V6CN2 (P-31m)

V6CN2 was modelled from Ta6CN2 (P-31m; itself a constructed crystal) by replacing Ta by V.

r2SCAN: meta-GGA DFT (our DFT code), gave the structure
HSE06: hybrid DFT (our DFT code), relaxed for itself
PBEsol: plane-wave DFT (our DFT code), relaxed for itself

Computing times, on virtual CPUs of a shared AMD EPYC server
Method | k-points | One run
r2SCAN (our DFT code) | 7×7×6 | 24 s on 1 CPU
PBEsol (our DFT code) | 7×7×6 | 14 s on 1 CPU
r2SCAN+SOC (our DFT code) | 7×7×6 | 61 s on 1 CPU
MS-PBEl (VASP) | 7×7×6 | not given
HSE06 (our DFT code) | 7×7×6 | 35 s on 4 CPUs
HISS+SOC (our DFT code) | 7×7×6 | 3 min on 12 CPUs
PBEsol+DMFT (w2dynamics) | 8×10×10 | not given
One run is the wall time to compute the 9-atom cell from scratch, at fixed geometry with those k-points, plus any analysis of its bands, orbitals and charges, which differs between methods. DMFT's k-points and times are for primitive cells, which can have fewer atoms, and one run covers its bands and all the iterations of its loop.

The formation energy's elemental references include diamond-cubic C. The resistivity is only the part that phonons cause in a perfect, ordered crystal, by the Boltzmann equation with harmonic phonons and no thermal expansion. In tests, half of 74 compounds measured 1.1 to 2 times r2SCAN's value, or 1.2 to 2.1 times PBEsol's, in part from their defects. A quarter measured more, carbides often several times as much, and a few about a third less than was computed. The mean over directions is the inverse of the mean conductivity, and is near a polycrystal's value. HSE06 tends to make a metal's bands too wide and its moments too large, so a GGA is often nearer to measurement.

Method | Formation energy (eV/atom) | Volume per atom (Å³) | Resistivity from phonons at 300 K (mean over directions), in μΩ cm | Bulk modulus (GPa)
r2SCAN | −0.939 | 10.49 | 31.1 | n/a
HSE06 | −0.954 | 10.24 | n/a | 302
PBEsol | −0.940 | 10.32 | 30.5 | 281

It has no band gap in r2SCAN, and the states at the Fermi level are mainly V d. It has none in HSE06 or HISS+SOC either. Dynamical mean-field theory (PBEsol+DMFT in w2dynamics; U = 5.8 eV and J = 0.64 eV on V d; a static U of 6 eV on N p) describes the paramagnet at 600 K. Such results depend on U and J, and some true Mott insulators stay metals. The paramagnet is a Fermi liquid. It has a mass enhancement of 1.3 and no large unscreened d moment.

At 0 K, r2SCAN finds no imaginary vibration in a supercell of 108 atoms.

data_V6CN2
_symmetry_space_group_name_H-M 'P-31m'
_symmetry_Int_Tables_number 162
_cell_length_a 4.918
_cell_length_b 4.918
_cell_length_c 4.509
_cell_angle_alpha 90
_cell_angle_beta 90
_cell_angle_gamma 120
loop_
_atom_site_label
_atom_site_fract_x
_atom_site_fract_y
_atom_site_fract_z
C1 0 0 0
N1 0.3333 0.6667 0.5
V1 0 0.3409 0.246